Orthorhombic Y2PBrCl2 from first principles

Y2PBrCl2 was built from Y2PCl3 (P4/mmm; itself a randomly generated crystal) by replacing 33.3% of the Cl by Br in an ordered pattern.

Method
Quantum ESPRESSO relaxed the cell in PBEsol, with GBRV 1.5 ultrasoft PBEsol pseudopotentials, cutoffs of 40 Ry for the orbitals and 320 Ry for the density, and Gaussian smearing of 0.1 eV. That geometry also served for r2SCAN (Quantum ESPRESSO). A copy was also relaxed with the machine-learned potential MACE-MPA-0.

Computing times, on virtual CPUs of a shared server
Method | k-points | One run
PBEsol (Quantum ESPRESSO) | 7×7×7 | 2.4 min on 4 CPUs
r2SCAN (Quantum ESPRESSO) | 7×7×7 | 7.2 min on 2 CPUs
MACE-MPA-0 | n/a | under 1 s on 1 CPU
One run is the wall time to compute the 6-atom cell from scratch, at fixed geometry with those k-points, plus any analysis of its bands, orbitals and charges, which differs between methods.

The density of states is a broadened average over interpolated bands, and can be 20% or more from the value at the Fermi level itself. The orbitals' densities at the program's own Fermi level add up to more than the PBEsol density of states. Two such values in three are over 10% too low, and some by half. The formation energy's elemental references include the Br2 molecule and orthorhombic P.

Structure
data_Y2PBrCl2
_symmetry_space_group_name_H-M 'Pmmm'
_symmetry_Int_Tables_number 47
_cell_length_a 5.386
_cell_length_b 5.472
_cell_length_c 5.472
_cell_angle_alpha 90
_cell_angle_beta 90
_cell_angle_gamma 90
loop_
_atom_site_label
_atom_site_fract_x
_atom_site_fract_y
_atom_site_fract_z
P1 0 0.5 0.5
Br1 0.5 0.5 0
Cl1 0 0 0
Cl2 0.5 0 0.5
Y1 0 0 0.5
Y2 0 0.5 0

Stability
At 0 K, MACE-MPA-0 finds a vibration that is very soft or unstable.

Properties
Method | Formation energy (eV/atom) | Volume per atom (Å³) | Bulk modulus (GPa) | Density of states within 0.4 eV of E_F (states/eV per atom)
PBEsol | −1.733 | 26.88 | n/a | 0.23
MACE-MPA-0 | −1.786 | 28.57 | 51 | n/a
r2SCAN | n/a | n/a | n/a | 0.19

It has no band gap in PBEsol, and the states at the Fermi level are mainly P p and Y d.